Relaxed structures from a DFT study of the C11b MoSi2(110) / 11.3 N atoms per nm² / C11b MoSi2(110) junction

They can include metastable forms and reference structures, such as a clean host or a free molecule. Learned potentials proposed many of the starting structures, and made any amorphous part.

The stack (Mo39N8Si78), relaxed in r2SCAN under constraints:
125
Lattice="9.0348 0 0 4.4961 7.8366 0 0 0 38" pbc="T T F"
Si 1.114 0.645 6.5
Si 5.632 0.645 6.5
Mo 3.383 1.959 6.5
Mo 7.9 1.959 6.5
Si 5.651 3.273 6.5
Si 10.169 3.273 6.5
Si 3.362 4.564 6.5
Si 7.88 4.564 6.5
Mo 5.631 5.877 6.5
Mo 10.148 5.877 6.5
Si 7.899 7.191 6.5
Si 12.417 7.191 6.5
Mo 0 0 8.764
Mo 4.517 0 8.764
Si 2.268 1.314 8.764
Si 6.786 1.314 8.764
Si 4.497 2.604 8.764
Si 9.014 2.604 8.764
Mo 2.248 3.918 8.764
Mo 6.765 3.918 8.764
Si 4.517 5.232 8.764
Si 9.034 5.232 8.764
Si 6.745 6.523 8.764
Si 11.262 6.523 8.764
Si 1.129 0.648 11.037
Mo 3.39 1.971 11.021
Mo 7.91 1.953 11.021
Si 5.642 3.278 11.047
Si 10.162 3.273 11.039
Si 7.891 4.564 11.032
Mo 5.639 5.891 10.985
Mo 10.155 5.872 11.012
Si 7.9 7.19 11.018
Si 12.427 7.189 11.03
Si 5.627 0.646 11.064
Si 3.39 4.576 11.054
Mo 2.235 3.87 13.241
Mo 6.788 3.895 13.216
Si 6.727 6.503 13.176
Si 11.273 6.479 13.21
Mo 4.527 0.007 13.265
Mo 9.026 0.038 13.278
Si 2.29 1.282 13.305
Si 6.734 1.277 13.304
Si 9.056 2.611 13.262
Si 4.534 2.654 13.345
Si 8.966 5.249 13.326
Si 4.503 5.28 13.552
N 4.403 5.298 15.339
Mo 7.845 2.083 15.401
N 2.19 3.696 15.366
N 6.831 3.897 15.436
Si 1.719 0.175 15.464
N 9.006 0.183 15.533
Mo 10.212 5.323 15.47
Si 5.814 0.584 15.582
Mo 3.372 2.04 15.578
Si 7.797 5.305 15.789
Si 5.158 3.887 15.939
N 11.086 6.934 16.144
Si 10.033 2.634 16.18
N 6.841 6.627 16.208
Si 12.796 6.603 16.182
N 4.585 0.864 16.81
N 5.507 4.421 17.626
Si 6.858 1.317 18.027
Si 8.947 5.161 18.099
Si 2.189 1.283 18.209
Mo 11.271 6.472 18.291
Si 8.91 7.77 18.316
Mo 4.441 2.518 18.421
Si 11.251 3.885 18.43
Mo 6.682 6.532 18.362
Si 9.05 0.068 18.455
Mo 9.018 2.605 18.467
Si 6.806 3.651 18.561
Si 4.353 5.367 18.55
Mo 5.577 0.598 20.597
Si 3.323 1.923 20.585
Si 7.846 1.917 20.628
Si 5.552 3.2 20.644
Mo 7.82 4.55 20.627
Si 10.091 5.855 20.584
Si 7.807 7.148 20.592
Si 12.318 7.166 20.625
Mo 1.067 0.626 20.666
Si 10.1 3.241 20.652
Mo 3.317 4.559 20.659
Si 5.595 5.862 20.654
Si 2.196 1.268 22.9
Si 6.697 1.262 22.885
Mo 4.453 2.58 22.894
Mo 8.968 2.587 22.894
Si 6.725 3.896 22.877
Si 11.236 3.892 22.904
Si 4.439 5.188 22.903
Si 8.957 5.195 22.899
Mo 6.711 6.5 22.904
Mo 11.221 6.496 22.893
Si 8.976 7.811 22.853
Si 13.489 7.814 22.886
Mo 1.074 0.624 25.153
Mo 5.591 0.624 25.153
Si 3.342 1.937 25.153
Si 7.86 1.937 25.153
Si 5.571 3.228 25.153
Si 10.088 3.228 25.153
Mo 3.322 4.542 25.153
Mo 7.839 4.542 25.153
Si 5.59 5.856 25.153
Si 10.108 5.856 25.153
Si 7.819 7.146 25.153
Si 12.336 7.146 25.153
Si 2.188 1.269 27.418
Si 6.705 1.269 27.418
Mo 4.456 2.583 27.418
Mo 8.974 2.583 27.418
Si 6.725 3.896 27.418
Si 11.242 3.896 27.418
Si 4.436 5.187 27.418
Si 8.953 5.187 27.418
Mo 6.704 6.501 27.418
Mo 11.222 6.501 27.418
Si 8.973 7.815 27.418
Si 13.49 7.815 27.418

The stack (Mo43N8Si86), relaxed in r2SCAN under constraints:
137
Lattice="9.0348 0 0 4.4961 7.8366 0 0 0 38" pbc="T T F"
Si 1.114 0.645 6.5
Si 5.632 0.645 6.5
Mo 3.383 1.959 6.5
Mo 7.9 1.959 6.5
Si 5.651 3.273 6.5
Si 10.169 3.273 6.5
Si 3.362 4.564 6.5
Si 7.88 4.564 6.5
Mo 5.631 5.877 6.5
Mo 10.148 5.877 6.5
Si 7.899 7.191 6.5
Si 12.417 7.191 6.5
Mo 0 0 8.764
Mo 4.517 0 8.764
Si 2.268 1.314 8.764
Si 6.786 1.314 8.764
Si 4.497 2.604 8.764
Si 9.014 2.604 8.764
Mo 2.248 3.918 8.764
Mo 6.765 3.918 8.764
Si 4.517 5.232 8.764
Si 9.034 5.232 8.764
Si 6.745 6.523 8.764
Si 11.262 6.523 8.764
Si 1.111 0.64 11.042
Si 5.635 0.645 11.043
Mo 3.386 1.958 11.011
Mo 7.894 1.963 11.015
Si 5.651 3.272 11.033
Si 10.167 3.275 11.008
Si 3.368 4.572 11.029
Si 7.885 4.57 11.037
Mo 5.634 5.874 11.01
Mo 10.147 5.882 11.019
Si 12.403 7.189 11.028
Si 7.9 7.191 11.052
Mo 2.256 3.923 13.237
Mo 4.509 7.823 13.243
Mo 4.51 0.004 13.308
Si 2.276 1.316 13.27
Si 6.768 1.282 13.312
Si 4.51 2.607 13.292
Si 9.023 2.62 13.255
Mo 6.756 3.947 13.285
Si 9.036 5.24 13.324
Si 4.532 5.258 13.283
Si 6.742 6.521 13.324
Si 11.254 6.54 13.378
Si 1.053 0.657 15.416
Mo 7.956 2.003 15.398
Si 3.399 4.581 15.366
Mo 3.346 1.978 15.509
Si 5.676 3.189 15.542
Si 10.17 3.253 15.474
Si 7.91 7.168 15.538
Si 7.858 4.552 15.587
Mo 10.149 5.846 15.562
Mo 5.633 5.833 15.703
Si 5.64 0.66 15.881
Si 12.403 7.298 16.033
N 10.726 5.158 17.538
N 6.326 7.013 17.53
Si 2.494 1.929 17.837
Si 8.382 2.526 17.777
N 4.827 4.842 17.872
N 12.46 7.266 17.859
Mo 8.561 7.831 17.874
Si 3.157 5.003 18.389
Si 6.496 0.242 18.542
N 9.846 1.66 18.475
Si 9.4 5.514 18.547
Si 5.019 7.67 18.535
Mo 6.662 5.31 18.563
Mo 5.182 2.932 18.7
N 3.088 3.263 18.717
N 8.378 4.064 18.664
N 7.091 1.9 18.783
Si 3.139 0.549 20.328
Si 9.92 1.806 20.424
Mo 7.601 3.113 20.581
Si 5.4 4.552 20.745
Si 12.176 5.798 20.705
Mo 9.933 7.027 20.739
Mo 3.158 3.174 20.796
Si 9.921 4.373 20.847
Si 7.608 5.905 20.829
Si 7.699 0.486 20.887
Si 5.356 1.758 20.908
Mo 5.378 7.077 20.899
Mo 4.268 1.18 23.034
Si 2.01 2.472 22.969
Si 6.535 2.501 23.022
Si 4.264 3.8 23.018
Si 8.747 3.77 22.983
Mo 6.526 5.081 23.019
Mo 11.036 5.101 22.997
Si 4.258 6.415 23.037
Si 8.787 6.42 23.021
Si 6.508 7.743 22.999
Si 11.009 7.694 23.034
Mo 8.76 1.204 23.053
Si 3.145 0.537 25.29
Si 7.673 0.543 25.269
Si 5.378 1.828 25.265
Si 9.903 1.833 25.277
Mo 3.126 3.144 25.282
Mo 7.646 3.151 25.289
Si 9.914 4.449 25.264
Si 5.396 4.455 25.284
Si 7.632 5.748 25.276
Si 12.145 5.745 25.288
Mo 5.384 7.057 25.284
Mo 9.898 7.055 25.287
Mo 4.266 1.183 27.542
Mo 8.783 1.183 27.542
Si 2.017 2.497 27.542
Si 6.535 2.497 27.542
Si 4.246 3.788 27.542
Si 8.763 3.788 27.542
Mo 6.514 5.102 27.542
Mo 11.032 5.102 27.542
Si 4.265 6.416 27.542
Si 8.783 6.416 27.542
Si 6.494 7.706 27.542
Si 11.011 7.706 27.542
Si 3.152 0.538 29.806
Si 7.669 0.538 29.806
Si 5.38 1.829 29.806
Si 9.898 1.829 29.806
Mo 3.131 3.143 29.806
Mo 7.649 3.143 29.806
Si 5.4 4.456 29.806
Si 9.917 4.456 29.806
Si 7.628 5.747 29.806
Si 12.146 5.747 29.806
Mo 5.379 7.061 29.806
Mo 9.897 7.061 29.806

The stack (Mo43N8Si86), relaxed in r2SCAN under constraints:
137
Lattice="9.0348 0 0 4.4961 7.8366 0 0 0 38" pbc="T T F"
Si 1.114 0.645 6.5
Si 5.632 0.645 6.5
Mo 3.383 1.959 6.5
Mo 7.9 1.959 6.5
Si 5.651 3.273 6.5
Si 10.169 3.273 6.5
Si 3.362 4.564 6.5
Si 7.88 4.564 6.5
Mo 5.631 5.877 6.5
Mo 10.148 5.877 6.5
Si 7.899 7.191 6.5
Si 12.417 7.191 6.5
Mo 0 0 8.764
Mo 4.517 0 8.764
Si 2.268 1.314 8.764
Si 6.786 1.314 8.764
Si 4.497 2.604 8.764
Si 9.014 2.604 8.764
Mo 2.248 3.918 8.764
Mo 6.765 3.918 8.764
Si 4.517 5.232 8.764
Si 9.034 5.232 8.764
Si 6.745 6.523 8.764
Si 11.262 6.523 8.764
Si 1.123 0.642 11.019
Si 5.628 0.647 11.034
Mo 3.381 1.959 11.008
Mo 7.896 1.954 11.013
Si 10.165 3.272 11.022
Si 3.378 4.57 11.012
Si 7.876 4.568 11.034
Mo 5.631 5.878 11.016
Mo 10.144 5.877 11.012
Si 12.413 7.188 11.026
Si 5.65 3.273 11.06
Si 7.893 7.189 11.065
Mo 2.26 3.922 13.23
Mo 4.49 0.002 13.292
Si 2.254 1.298 13.293
Si 6.765 1.315 13.325
Si 4.485 2.591 13.308
Si 9.005 2.608 13.255
Mo 6.754 3.908 13.288
Si 4.527 5.228 13.336
Si 9.009 5.244 13.303
Si 11.264 6.54 13.261
Mo 4.5 7.83 13.259
Si 6.749 6.503 13.378
Si 10.131 3.464 15.312
Mo 10.199 5.926 15.442
Si 12.403 7.178 15.436
Si 1.106 0.518 15.529
Mo 3.308 1.982 15.541
Mo 7.99 1.978 15.493
Si 5.6 3.227 15.525
Si 3.389 4.566 15.609
Mo 5.63 5.803 15.612
Si 7.96 7.158 15.685
Si 5.675 0.68 15.764
Si 7.94 4.639 15.875
Si 10.152 2.373 17.321
N 5.753 0.932 17.605
N 8.373 1.951 17.628
N 10.407 5.79 17.626
Mo 6.722 3.197 17.72
Si 4.3 1.909 17.832
N 8.178 4.637 17.759
Mo 2.227 0.214 17.855
Si 9.009 0.5 18.285
Si 10.716 7.266 18.3
Si 9.807 4.419 18.428
Si 7.063 5.755 18.515
N 4.904 3.392 18.575
Mo 4.678 5.414 18.59
N 12.404 7.123 18.582
N 3.427 1.241 19.204
N 10.127 7.346 19.96
Si 1.053 0.838 20.536
Si 3.26 2.266 20.625
Mo 7.861 7.357 20.629
Si 7.839 2.163 20.679
Mo 5.596 3.45 20.689
Si 3.341 4.723 20.688
Si 5.597 6.141 20.728
Mo 10.076 3.499 20.823
Si 7.876 4.733 20.778
Mo 12.38 7.339 20.789
Si 5.529 1.03 20.91
Si 10.235 5.878 20.947
Si 9.014 0.205 22.944
Si 6.748 6.754 22.94
Si 4.452 0.194 22.991
Mo 2.234 1.499 22.952
Mo 6.74 1.504 23.001
Si 4.496 2.823 22.964
Si 8.995 2.797 22.982
Si 6.721 4.121 23.002
Si 11.251 4.091 22.989
Mo 4.484 5.422 22.966
Mo 8.979 5.444 22.999
Si 11.273 6.741 23.04
Si 1.112 0.864 25.239
Si 3.331 2.15 25.23
Mo 5.605 3.465 25.242
Mo 10.122 3.469 25.242
Si 5.589 6.075 25.243
Mo 7.852 7.385 25.248
Mo 12.379 7.386 25.246
Si 5.622 0.863 25.258
Si 7.864 2.153 25.269
Si 3.362 4.778 25.255
Si 7.869 4.781 25.267
Si 10.103 6.072 25.267
Si 4.473 0.194 27.512
Si 8.991 0.194 27.512
Mo 2.224 1.508 27.512
Mo 6.742 1.508 27.512
Si 4.493 2.822 27.512
Si 9.01 2.822 27.512
Si 6.721 4.112 27.512
Si 11.239 4.112 27.512
Mo 4.472 5.426 27.512
Mo 8.99 5.426 27.512
Si 6.741 6.74 27.512
Si 11.258 6.74 27.512
Si 1.11 0.863 29.776
Si 5.628 0.863 29.776
Si 3.339 2.153 29.776
Si 7.856 2.153 29.776
Mo 5.607 3.467 29.776
Mo 10.124 3.467 29.776
Si 3.358 4.781 29.776
Si 7.876 4.781 29.776
Si 5.587 6.072 29.776
Si 10.104 6.072 29.776
Mo 7.855 7.385 29.776
Mo 12.373 7.385 29.776

The stack (Mo39N8Si78), relaxed in r2SCAN under constraints:
125
Lattice="9.0348 0 0 4.4961 7.8366 0 0 0 38" pbc="T T F"
Si 1.114 0.645 6.5
Si 5.632 0.645 6.5
Mo 3.383 1.959 6.5
Mo 7.9 1.959 6.5
Si 5.651 3.273 6.5
Si 10.169 3.273 6.5
Si 3.362 4.564 6.5
Si 7.88 4.564 6.5
Mo 5.631 5.877 6.5
Mo 10.148 5.877 6.5
Si 7.899 7.191 6.5
Si 12.417 7.191 6.5
Mo 0 0 8.764
Mo 4.517 0 8.764
Si 2.268 1.314 8.764
Si 6.786 1.314 8.764
Si 4.497 2.604 8.764
Si 9.014 2.604 8.764
Mo 2.248 3.918 8.764
Mo 6.765 3.918 8.764
Si 4.517 5.232 8.764
Si 9.034 5.232 8.764
Si 6.745 6.523 8.764
Si 11.262 6.523 8.764
Si 5.645 0.666 11.004
Mo 3.385 1.987 10.966
Mo 7.896 1.99 11.022
Si 7.867 4.549 11.041
Mo 5.646 5.872 11.019
Mo 10.177 5.856 10.988
Si 7.865 7.196 10.989
Si 12.414 7.187 11.039
Si 1.123 0.659 11.08
Si 5.654 3.291 11.066
Si 10.18 3.264 11.069
Si 3.387 4.57 11.054
Mo 4.532 0.021 13.093
Si 9.037 5.292 13.119
Mo 8.944 0.005 13.176
Si 4.4 2.643 13.187
Si 6.677 1.32 13.303
Si 9.104 2.501 13.322
Mo 11.231 3.877 13.34
Si 11.287 6.531 13.301
Si 6.686 6.623 13.29
Mo 6.758 3.927 13.393
Si 4.458 5.221 13.623
Si 2.245 1.192 13.776
N 8.181 3.138 14.765
N 7.044 5.831 14.912
Si 4.949 0.896 15.305
N 8.258 0.398 15.378
N 10.626 3.823 15.38
Mo 10.054 5.878 15.41
N 2.002 0.782 15.55
N 4.5 5.424 15.51
Si 12.248 6.671 15.972
Mo 6.751 2.324 16.098
Si 6.118 4.939 16.133
Si 7.209 7.134 16.13
N 4.582 2.376 16.168
Si 9.107 3.6 16.153
Mo 3.313 3.9 16.2
Si 9.532 1.01 16.328
N 8.902 7.44 16.321
Si 9.007 5.008 18.141
Si 9.042 7.507 18.128
Si 6.739 0.86 18.24
Mo 9.018 2.247 18.324
Mo 4.496 2.314 18.324
Si 6.742 3.657 18.276
Mo 11.31 6.143 18.322
Si 2.289 0.97 18.444
Si 2.186 3.566 18.378
Si 4.47 4.873 18.42
Mo 6.684 6.216 18.392
Si 4.467 7.444 18.371
Si 7.863 1.625 20.549
Si 5.62 2.916 20.547
Mo 1.098 0.324 20.584
Mo 5.634 0.314 20.573
Si 3.393 1.627 20.586
Si 10.107 2.922 20.59
Mo 3.346 4.224 20.597
Mo 7.863 4.23 20.553
Si 5.606 5.544 20.623
Si 10.131 5.539 20.551
Si 7.872 6.839 20.559
Si 12.357 6.838 20.582
Si 2.221 0.961 22.843
Si 6.73 0.958 22.822
Mo 4.484 2.274 22.847
Mo 8.999 2.27 22.846
Si 2.228 3.582 22.849
Si 6.757 3.585 22.825
Si 8.98 4.877 22.829
Mo 6.736 6.195 22.841
Mo 11.246 6.185 22.842
Si 4.478 7.506 22.847
Si 9.003 7.504 22.836
Si 4.465 4.875 22.852
Mo 1.101 0.314 25.102
Mo 5.618 0.314 25.102
Si 3.37 1.627 25.102
Si 7.887 1.627 25.102
Si 5.598 2.918 25.102
Si 10.115 2.918 25.102
Mo 3.349 4.232 25.102
Mo 7.867 4.232 25.102
Si 5.618 5.546 25.102
Si 10.135 5.546 25.102
Si 7.846 6.836 25.102
Si 12.363 6.836 25.102
Si 2.215 0.959 27.366
Si 6.733 0.959 27.366
Mo 4.484 2.273 27.366
Mo 9.001 2.273 27.366
Si 2.235 3.587 27.366
Si 6.752 3.587 27.366
Si 4.463 4.877 27.366
Si 8.981 4.877 27.366
Mo 6.732 6.191 27.366
Mo 11.249 6.191 27.366
Si 4.483 7.505 27.366
Si 9 7.505 27.366

The stack (Mo39N8Si78), relaxed in r2SCAN under constraints:
125
Lattice="9.0348 0 0 4.4961 7.8366 0 0 0 38" pbc="T T F"
Si 1.114 0.645 6.5
Si 5.632 0.645 6.5
Mo 3.383 1.959 6.5
Mo 7.9 1.959 6.5
Si 5.651 3.273 6.5
Si 10.169 3.273 6.5
Si 3.362 4.564 6.5
Si 7.88 4.564 6.5
Mo 5.631 5.877 6.5
Mo 10.148 5.877 6.5
Si 7.899 7.191 6.5
Si 12.417 7.191 6.5
Mo 0 0 8.764
Mo 4.517 0 8.764
Si 2.268 1.314 8.764
Si 6.786 1.314 8.764
Si 4.497 2.604 8.764
Si 9.014 2.604 8.764
Mo 2.248 3.918 8.764
Mo 6.765 3.918 8.764
Si 4.517 5.232 8.764
Si 9.034 5.232 8.764
Si 6.745 6.523 8.764
Si 11.262 6.523 8.764
Si 1.105 0.64 11.012
Si 5.641 0.647 11.011
Mo 3.386 1.967 10.999
Mo 7.908 1.965 11.024
Si 5.663 3.293 11.012
Si 10.17 3.281 11.034
Mo 5.642 5.882 10.979
Si 7.886 7.179 11.021
Si 3.381 4.587 11.064
Si 7.888 4.565 11.07
Mo 10.149 5.883 11.054
Si 12.419 7.173 11.087
Si 4.51 2.659 13.129
Si 2.224 1.273 13.192
Mo 11.276 3.911 13.245
Si 6.689 6.499 13.221
Mo 4.476 0.002 13.254
Mo 9.017 0.048 13.267
Si 6.74 1.244 13.268
Si 9.075 2.63 13.259
Mo 6.77 3.888 13.273
Si 8.978 5.231 13.396
Si 11.311 6.535 13.404
Si 4.544 5.263 13.674
Mo 7.783 2.086 15.347
Si 3.061 2.665 15.25
N 8.805 0.145 15.495
Si 5.567 1.058 15.467
N 4.467 5.267 15.464
Si 7.795 7.627 15.49
N 6.887 3.892 15.562
Mo 10.2 5.745 15.568
N 2.319 1.211 15.689
N 11.017 3.975 15.652
N 4.605 2.509 16.028
Si 12.513 6.559 16.075
Si 7.872 5.138 16.246
Si 5.317 4.063 16.277
N 6.858 6.484 16.291
Si 0.772 1.229 16.399
N 9.288 7.676 16.453
Mo 2.268 3.937 17.681
Si 6.943 1.28 18.007
Si 9.207 7.818 18.254
Mo 4.636 2.677 18.371
Si 9.193 5.192 18.363
Mo 11.467 6.445 18.445
Si 2.467 1.286 18.523
Mo 9.201 2.53 18.46
Si 6.962 3.838 18.508
Si 4.609 5.201 18.522
Mo 6.88 6.485 18.483
Si 4.646 7.771 18.529
Mo 5.794 0.648 20.649
Si 8.049 1.943 20.648
Si 10.331 3.271 20.614
Si 8.041 7.172 20.627
Mo 1.281 0.645 20.685
Si 3.557 1.987 20.66
Si 5.771 3.236 20.65
Mo 3.525 4.559 20.7
Mo 8.044 4.564 20.67
Si 5.785 5.859 20.698
Si 10.317 5.863 20.662
Si 12.526 7.175 20.677
Si 4.685 0.001 22.895
Si 2.4 1.295 22.928
Si 6.908 1.289 22.911
Mo 4.661 2.604 22.937
Mo 9.176 2.603 22.928
Si 2.401 3.913 22.927
Si 6.927 3.914 22.927
Si 4.641 5.207 22.922
Si 9.163 5.21 22.925
Mo 6.915 6.524 22.937
Mo 11.426 6.521 22.937
Si 4.658 7.835 22.934
Mo 1.278 0.646 25.189
Mo 5.796 0.646 25.189
Si 3.547 1.96 25.189
Si 8.064 1.96 25.189
Si 5.775 3.25 25.189
Si 10.293 3.25 25.189
Mo 3.526 4.564 25.189
Mo 8.044 4.564 25.189
Si 5.795 5.878 25.189
Si 10.312 5.878 25.189
Si 8.023 7.169 25.189
Si 12.541 7.169 25.189
Si 0.164 0.001 27.453
Si 4.682 0.001 27.453
Si 2.393 1.291 27.453
Si 6.91 1.291 27.453
Mo 4.661 2.605 27.453
Mo 9.179 2.605 27.453
Si 2.412 3.919 27.453
Si 6.93 3.919 27.453
Si 4.641 5.21 27.453
Si 9.158 5.21 27.453
Mo 6.909 6.523 27.453
Mo 11.427 6.523 27.453

The stack (Mo42N8Si84), relaxed in r2SCAN under constraints:
134
Lattice="9.0348 0 0 4.4961 7.8366 0 0 0 38" pbc="T T F"
Si 1.114 0.645 6.5
Si 5.632 0.645 6.5
Mo 3.383 1.959 6.5
Mo 7.9 1.959 6.5
Si 5.651 3.273 6.5
Si 10.169 3.273 6.5
Si 3.362 4.564 6.5
Si 7.88 4.564 6.5
Mo 5.631 5.877 6.5
Mo 10.148 5.877 6.5
Si 7.899 7.191 6.5
Si 12.417 7.191 6.5
Mo 0 0 8.764
Mo 4.517 0 8.764
Si 2.268 1.314 8.764
Si 6.786 1.314 8.764
Si 4.497 2.604 8.764
Si 9.014 2.604 8.764
Mo 2.248 3.918 8.764
Mo 6.765 3.918 8.764
Si 4.517 5.232 8.764
Si 9.034 5.232 8.764
Si 6.745 6.523 8.764
Si 11.262 6.523 8.764
Si 1.125 0.643 11.023
Si 5.624 0.643 11.043
Mo 3.389 1.959 11.03
Mo 7.894 1.953 11.003
Si 5.646 3.268 11.038
Si 10.177 3.278 11.017
Si 3.374 4.569 11.02
Si 7.874 4.564 11.037
Mo 5.634 5.877 11.014
Mo 10.146 5.88 11.02
Si 12.412 7.186 11.029
Si 7.898 7.19 11.05
Si 9.017 2.6 13.197
Si 2.299 1.322 13.307
Si 6.742 1.291 13.273
Mo 6.768 3.913 13.273
Mo 11.287 3.947 13.27
Si 4.537 5.229 13.297
Si 9.021 5.234 13.295
Si 6.757 6.522 13.339
Si 11.258 6.524 13.312
Mo 4.5 7.829 13.251
Mo 9.02 7.818 13.341
Si 4.5 2.614 13.382
Si 10.123 3.181 15.326
Mo 7.953 1.898 15.352
Si 1.149 0.626 15.46
Si 7.921 4.514 15.482
Mo 5.613 5.911 15.505
Si 12.417 7.186 15.492
Mo 3.39 2.022 15.552
Si 3.411 4.627 15.575
Mo 10.094 5.799 15.629
Si 7.873 7.272 15.704
Si 5.649 0.69 15.788
Si 5.813 3.19 15.826
N 3.293 3.75 17.234
N 6.007 4.232 17.261
Si 8.779 1.841 17.546
Si 10.683 4.153 17.521
N 10.149 5.76 17.774
Si 5.424 6.908 17.803
Mo 9.073 7.453 17.999
N 9.453 3.239 18.292
Si 4.625 4.165 18.349
Mo 8.186 5.083 18.294
N 0.335 0.554 18.438
N 7.11 6.867 18.369
N 4.408 5.85 18.786
N 5.944 0.988 19.268
Si 0.452 0.587 20.226
Si 7.177 1.753 20.438
Si 9.469 5.73 20.45
Si 2.64 1.784 20.545
Mo 9.431 3.166 20.477
Si 7.106 4.359 20.481
Si 4.946 5.755 20.493
Mo 7.24 7.031 20.472
Mo 11.711 6.999 20.531
Si 4.905 0.462 20.614
Mo 4.903 3.048 20.579
Si 2.665 4.352 20.593
Si 8.336 2.444 22.728
Si 6.043 3.744 22.735
Si 10.551 3.744 22.742
Mo 8.312 5.065 22.723
Si 6.073 6.391 22.731
Si 10.6 6.365 22.715
Si 12.823 7.663 22.675
Mo 1.553 1.142 22.781
Mo 6.076 1.133 22.759
Si 3.797 2.452 22.765
Mo 3.808 5.054 22.76
Si 8.293 7.666 22.792
Si 0.424 0.489 25.008
Si 4.953 0.492 25.017
Si 2.656 1.786 25.003
Si 7.188 1.788 25.003
Mo 4.933 3.097 25.026
Mo 9.442 3.105 25.015
Si 2.684 4.415 25.003
Si 7.197 4.411 24.998
Si 4.912 5.704 25.006
Si 9.434 5.706 25.004
Mo 7.178 7.009 25.021
Mo 11.697 7.019 25.014
Mo 1.549 1.139 27.272
Mo 6.066 1.139 27.272
Si 3.817 2.453 27.272
Si 8.335 2.453 27.272
Si 6.046 3.744 27.272
Si 10.563 3.744 27.272
Mo 3.797 5.058 27.272
Mo 8.314 5.058 27.272
Si 6.065 6.372 27.272
Si 10.583 6.372 27.272
Si 8.294 7.662 27.272
Si 12.811 7.662 27.272
Si 0.434 0.494 29.536
Si 4.952 0.494 29.536
Si 2.663 1.785 29.536
Si 7.18 1.785 29.536
Mo 4.931 3.099 29.536
Mo 9.449 3.099 29.536
Si 2.683 4.412 29.536
Si 7.2 4.412 29.536
Si 4.911 5.703 29.536
Si 9.428 5.703 29.536
Mo 7.18 7.017 29.536
Mo 11.697 7.017 29.536

The stack (Mo39N8Si78, net moment 1.1 μB), relaxed in r2SCAN under constraints:
125
Lattice="9.0348 0 0 4.4961 7.8366 0 0 0 38" pbc="T T F"
Si 1.114 0.645 6.5
Si 5.632 0.645 6.5
Mo 3.383 1.959 6.5
Mo 7.9 1.959 6.5
Si 5.651 3.273 6.5
Si 10.169 3.273 6.5
Si 3.362 4.564 6.5
Si 7.88 4.564 6.5
Mo 5.631 5.877 6.5
Mo 10.148 5.877 6.5
Si 7.899 7.191 6.5
Si 12.417 7.191 6.5
Mo 0 0 8.764
Mo 4.517 0 8.764
Si 2.268 1.314 8.764
Si 6.786 1.314 8.764
Si 4.497 2.604 8.764
Si 9.014 2.604 8.764
Mo 2.248 3.918 8.764
Mo 6.765 3.918 8.764
Si 4.517 5.232 8.764
Si 9.034 5.232 8.764
Si 6.745 6.523 8.764
Si 11.262 6.523 8.764
Si 1.122 0.655 11.042
Mo 3.383 1.965 11.012
Mo 7.903 1.964 11.016
Si 5.645 3.276 11.028
Si 10.166 3.265 11.037
Si 7.891 4.57 11.031
Mo 5.644 5.881 10.984
Mo 10.161 5.879 11.02
Si 7.897 7.193 11.021
Si 5.628 0.641 11.061
Si 3.389 4.58 11.056
Si 12.42 7.186 11.057
Mo 9.024 0.045 13.246
Si 4.472 2.642 13.233
Mo 6.797 3.894 13.237
Mo 11.258 3.922 13.232
Si 6.722 6.53 13.169
Mo 4.523 0.001 13.271
Si 6.722 1.274 13.291
Si 9.061 2.639 13.267
Si 9.029 5.243 13.283
Si 2.254 1.255 13.366
Si 11.32 6.534 13.354
Si 4.54 5.236 13.542
N 4.502 5.189 15.331
Mo 7.914 1.903 15.382
N 6.995 3.88 15.43
N 11.139 3.967 15.357
N 8.988 0.084 15.518
Mo 2.99 2.289 15.543
Si 7.822 5.413 15.476
Mo 10.18 5.781 15.544
Si 5.617 0.851 15.587
Si 1.666 0.22 15.791
Si 12.568 6.477 15.94
Si 5.43 3.998 16.03
Si 9.626 3.401 16.13
N 4.858 2.351 16.231
N 6.863 6.591 16.209
N 9.813 7.439 16.809
N 5.621 4.431 17.703
Si 6.968 1.223 17.936
Si 9.06 5.093 18.053
Si 2.269 1.203 18.187
Mo 11.296 6.43 18.286
Si 8.93 7.799 18.313
Si 0.045 0.002 18.445
Mo 4.514 2.512 18.412
Si 2.304 3.813 18.422
Mo 6.748 6.458 18.387
Mo 9.094 2.53 18.451
Si 6.903 3.582 18.611
Si 4.408 5.379 18.565
Mo 5.648 0.511 20.614
Si 3.392 1.832 20.6
Si 7.926 1.834 20.624
Si 10.175 3.164 20.647
Si 10.159 5.775 20.558
Si 7.897 7.049 20.585
Si 12.38 7.088 20.621
Mo 1.146 0.546 20.657
Si 5.617 3.112 20.66
Mo 3.395 4.473 20.657
Mo 7.891 4.456 20.665
Si 5.67 5.784 20.667
Si 2.269 1.184 22.9
Si 6.772 1.179 22.889
Mo 4.525 2.498 22.903
Mo 9.045 2.499 22.9
Si 2.274 3.811 22.903
Si 6.799 3.812 22.882
Si 4.511 5.108 22.906
Si 9.035 5.113 22.905
Mo 6.781 6.42 22.913
Mo 11.295 6.412 22.897
Si 4.527 7.731 22.882
Si 9.047 7.728 22.851
Mo 1.149 0.538 25.157
Mo 5.667 0.538 25.157
Si 3.418 1.852 25.157
Si 7.935 1.852 25.157
Si 5.646 3.143 25.157
Si 10.164 3.143 25.157
Mo 3.397 4.457 25.157
Mo 7.915 4.457 25.157
Si 5.666 5.771 25.157
Si 10.183 5.771 25.157
Si 7.894 7.061 25.157
Si 12.412 7.061 25.157
Si 2.263 1.184 27.421
Si 6.781 1.184 27.421
Mo 4.532 2.498 27.421
Mo 9.049 2.498 27.421
Si 2.283 3.811 27.421
Si 6.8 3.811 27.421
Si 4.512 5.102 27.421
Si 9.029 5.102 27.421
Mo 6.78 6.416 27.421
Mo 11.297 6.416 27.421
Si 4.531 7.73 27.421
Si 9.048 7.73 27.421
